Relaxed surfaces of FeIr3 (I-43m)

Miller indices refer to the conventional cell with roughly a = 7.6 Å. A slab's termination, or an adsorbate's site, needn't be the most stable one. Unless it was free, the lattice is the bulk crystal's, which may come from another functional.

A (111) slab (20 Fe and 60 Ir atoms, net moment 58.8 μB), relaxed in r2SCAN with the first 16 atoms held:
80
Lattice="10.7658 0 0 5.3829 9.3234 0 0 0 23.1431" pbc="T T F"
Ir 2.678 1.546 11.573
Ir 8.088 1.546 11.573
Ir 5.383 1.567 11.577
Fe 10.766 1.575 11.558
Ir 4.048 3.878 11.577
Ir 6.717 3.878 11.577
Ir 9.431 3.894 11.555
Ir 12.1 3.894 11.555
Ir 5.383 6.231 11.573
Ir 8.088 6.221 11.555
Fe 10.766 6.216 11.588
Ir 13.444 6.221 11.555
Fe 6.747 8.536 11.558
Ir 9.422 8.532 11.555
Ir 12.109 8.532 11.555
Fe 14.784 8.536 11.558
Fe 0 0 7.176
Fe 4.038 2.332 7.2
Fe 6.727 2.332 7.2
Ir 9.418 2.337 7.221
Ir 12.113 2.337 7.221
Fe 5.383 4.66 7.2
Ir 8.087 4.669 7.223
Ir 10.766 4.686 7.232
Ir 13.445 4.669 7.223
Ir 6.733 6.988 7.221
Ir 9.441 6.981 7.232
Ir 12.091 6.981 7.232
Ir 14.798 6.988 7.221
Ir 8.081 9.322 7.221
Ir 10.766 9.309 7.223
Ir 13.451 9.322 7.221
Fe 9.401 5.428 9.344
Fe 12.131 5.428 9.344
Fe 10.766 7.792 9.344
Ir 1.33 0.768 9.397
Ir 4.051 0.795 9.352
Ir 6.714 0.795 9.352
Ir 9.436 0.768 9.397
Ir 2.714 3.111 9.352
Fe 5.383 3.108 9.414
Ir 8.052 3.111 9.352
Ir 10.766 3.129 9.37
Ir 4.046 5.417 9.352
Ir 6.72 5.417 9.352
Ir 5.383 7.788 9.397
Ir 8.093 7.759 9.37
Ir 13.439 7.759 9.37
Fe 0 0 13.785
Ir 2.678 0 13.752
Ir 5.383 0.029 13.787
Ir 8.088 0 13.752
Ir 1.339 2.32 13.752
Fe 4.022 2.322 13.772
Fe 6.744 2.322 13.772
Ir 9.427 2.32 13.752
Ir 2.717 4.647 13.787
Ir 8.049 4.647 13.787
Fe 5.383 4.679 13.772
Ir 10.766 4.686 13.779
Ir 4.043 7.004 13.752
Ir 6.722 7.004 13.752
Ir 9.441 6.981 13.779
Ir 12.091 6.981 13.779
Ir 1.352 0.781 15.929
Ir 4.05 0.81 15.901
Ir 6.716 0.81 15.901
Ir 9.414 0.781 15.929
Ir 2.726 3.102 15.901
Ir 8.04 3.102 15.901
Ir 10.766 3.069 15.905
Ir 4.059 5.411 15.901
Ir 6.706 5.411 15.901
Fe 9.379 5.415 15.931
Fe 12.152 5.415 15.931
Ir 5.383 7.762 15.929
Ir 8.041 7.789 15.905
Fe 10.766 7.816 15.931
Ir 13.491 7.789 15.905
Fe 5.383 3.108 16.093

A (211) slab (16 Fe and 48 Ir atoms, net moment 46.7 μB), relaxed in r2SCAN with the first 24 atoms held:
64
Lattice="6.5927 0 0 0 10.7658 0 0 0 25.9636" pbc="T T F"
Ir 3.858 4.048 11.038
Ir 3.858 6.717 11.038
Ir 3.836 1.334 11.054
Ir 3.836 9.431 11.054
Ir 6.055 0 11.835
Ir 6.051 2.705 11.814
Fe 6.036 5.383 11.843
Ir 6.051 8.061 11.814
Fe 1.641 1.364 12.588
Ir 1.638 4.04 12.584
Ir 1.638 6.726 12.584
Fe 1.641 9.402 12.588
Fe 3.868 0 13.376
Ir 3.836 2.678 13.381
Ir 3.854 5.383 13.391
Ir 3.836 8.088 13.381
Ir 6.055 1.334 14.146
Ir 6.055 9.431 14.146
Ir 6.033 4.048 14.162
Ir 6.033 6.717 14.162
Ir 1.656 2.678 14.922
Ir 1.66 5.383 14.942
Ir 1.656 8.088 14.922
Fe 1.641 0 14.951
Fe 6.136 0 7.286
Ir 6.095 2.743 7.33
Ir 6.095 8.023 7.33
Ir 6.055 5.383 7.4
Ir 1.65 1.356 8.007
Ir 1.65 9.41 8.007
Ir 1.629 4.079 8.051
Ir 1.629 6.687 8.051
Fe 3.836 0 8.628
Ir 3.82 5.383 8.636
Ir 3.847 2.687 8.661
Ir 3.847 8.079 8.661
Ir 6.013 1.329 9.463
Fe 6.03 4.016 9.542
Fe 6.03 6.75 9.542
Ir 6.013 9.437 9.463
Ir 1.672 0 10.327
Ir 1.661 2.681 10.297
Fe 1.677 5.383 10.298
Ir 1.661 8.085 10.297
Ir 3.825 1.329 15.655
Fe 3.821 4.016 15.684
Fe 3.821 6.75 15.684
Ir 3.825 9.437 15.655
Fe 6.075 5.383 16.438
Ir 6.043 0 16.51
Ir 6.046 2.698 16.487
Ir 6.046 8.068 16.487
Ir 1.642 1.345 17.303
Ir 1.646 4.052 17.284
Ir 1.646 6.714 17.284
Ir 1.642 9.421 17.303
Ir 3.827 2.729 17.93
Ir 3.827 8.037 17.93
Ir 3.791 0 17.95
Fe 3.708 5.383 18.103
Ir 5.872 4.132 18.623
Ir 5.872 6.633 18.623
Fe 5.983 1.362 18.651
Fe 5.983 9.404 18.651

A (110) slab (8 Fe and 24 Ir atoms, net moment 25.9 μB), relaxed in r2SCAN with the first 16 atoms held:
32
Lattice="6.5927 0 0 -2.1976 6.2156 0 0 0 23.7513" pbc="T T F"
Ir 3.836 3.113 9.838
Ir 1.656 4.654 9.838
Ir 1.638 0.005 9.865
Ir -0.541 1.546 9.865
Ir 3.858 0.77 11.208
Ir 1.638 2.316 11.2
Ir -0.56 3.894 11.208
Fe 3.838 5.428 11.179
Fe 1.671 0 12.543
Fe -0.557 1.575 12.543
Ir 3.854 3.124 12.543
Ir 1.66 4.675 12.543
Ir 3.858 0.77 13.877
Ir 1.638 2.316 13.886
Ir -0.56 3.894 13.877
Fe 3.838 5.428 13.907
Ir 1.629 0.061 7.259
Ir -0.486 1.556 7.259
Fe 3.923 3.079 7.297
Fe 1.595 4.725 7.297
Ir 3.842 0.784 8.397
Ir -0.542 3.884 8.397
Ir 3.831 5.417 8.383
Fe 1.649 2.332 8.464
Ir 1.647 0.015 15.323
Ir -0.535 1.557 15.323
Ir 3.827 3.089 15.337
Ir 1.637 4.637 15.337
Ir 3.847 5.44 16.421
Ir 3.881 0.741 16.476
Fe 1.642 2.322 16.47
Ir -0.595 3.906 16.476

A (321) slab (24 Fe and 72 Ir atoms, net moment 72.8 μB), relaxed in r2SCAN with the first 36 atoms held:
96
Lattice="6.5927 0 0 -2.1976 16.445 0 0 0 27.5305" pbc="T T F"
Ir 3.858 2.068 11.733
Ir 1.638 6.153 11.74
Ir -0.56 10.278 11.723
Ir 3.858 14.387 11.75
Ir 6.051 0.602 12.241
Ir 3.858 4.689 12.238
Fe -0.557 12.905 12.232
Ir 1.656 8.807 12.262
Fe -0.557 15.584 12.748
Fe 6.036 3.226 12.776
Ir 3.836 7.351 12.766
Ir 1.638 11.465 12.763
Ir 1.638 1.767 13.25
Ir -0.541 5.861 13.253
Ir 3.836 9.972 13.271
Fe 1.671 14.096 13.264
Ir 3.836 0.279 13.775
Ir 1.638 4.405 13.758
Ir -0.537 8.514 13.785
Ir 3.858 12.64 13.768
Ir 3.854 2.934 14.296
Fe 1.641 7.032 14.267
Ir -0.541 11.174 14.276
Ir 3.858 15.261 14.272
Ir 6.033 1.478 14.801
Ir 3.836 5.592 14.797
Fe 1.641 9.711 14.783
Fe -0.557 13.798 14.811
Ir 6.033 4.098 15.305
Fe 3.868 8.223 15.298
Ir 1.638 12.339 15.285
Ir -0.541 16.433 15.288
Ir 1.66 2.64 15.82
Ir -0.537 6.766 15.803
Ir 3.836 10.851 15.809
Ir 1.638 14.977 15.792
Fe 3.949 15.303 7.335
Ir -0.459 13.896 7.813
Ir 6.102 1.483 7.857
Ir 1.655 0.016 8.249
Ir 1.646 12.459 8.278
Ir -0.538 4.058 8.403
Fe 1.687 15.015 8.631
Ir 1.638 2.661 8.797
Ir -0.511 6.653 8.82
Fe 3.8 10.972 8.795
Ir 3.855 13.482 9.114
Ir 3.858 1.182 9.151
Ir 1.623 5.215 9.279
Fe -0.495 9.375 9.279
Ir 3.827 3.832 9.629
Ir -0.554 11.971 9.592
Ir 1.63 7.878 9.746
Ir 3.831 16.134 9.691
Ir 1.654 10.519 10.114
Ir 3.837 6.466 10.162
Fe 6.04 2.322 10.263
Ir -0.542 14.653 10.305
Fe 3.815 9.075 10.667
Ir 1.673 0.87 10.763
Fe -0.569 5.003 10.769
Ir 1.629 13.202 10.782
Fe 1.681 3.506 11.248
Ir -0.595 7.664 11.176
Ir 3.857 11.725 11.217
Ir 1.649 15.841 11.25
Fe 3.819 1.156 16.286
Ir 1.636 5.282 16.307
Ir -0.533 9.389 16.294
Ir 3.861 13.491 16.347
Fe 3.806 3.837 16.795
Fe 1.627 7.903 16.821
Ir 3.852 16.157 16.823
Ir -0.557 12.062 16.918
Fe 6.064 2.346 17.281
Ir 3.806 6.504 17.266
Ir 1.66 10.634 17.43
Ir -0.54 14.678 17.364
Ir -0.57 4.979 17.82
Ir 1.627 13.265 17.791
Ir 1.644 0.886 17.876
Ir 3.826 9.162 17.93
Fe 3.86 11.748 18.273
Ir 1.636 15.939 18.268
Ir 1.614 3.487 18.377
Ir -0.588 7.654 18.45
Fe 3.807 14.429 18.714
Ir -0.532 10.213 18.766
Fe 3.7 2.038 18.927
Ir 1.613 6.138 18.896
Ir 5.889 0.709 19.204
Ir 3.806 4.647 19.235
Ir 1.622 8.743 19.205
Ir 5.862 3.166 19.66
Ir 3.744 7.262 19.728
Fe -0.636 5.785 20.182
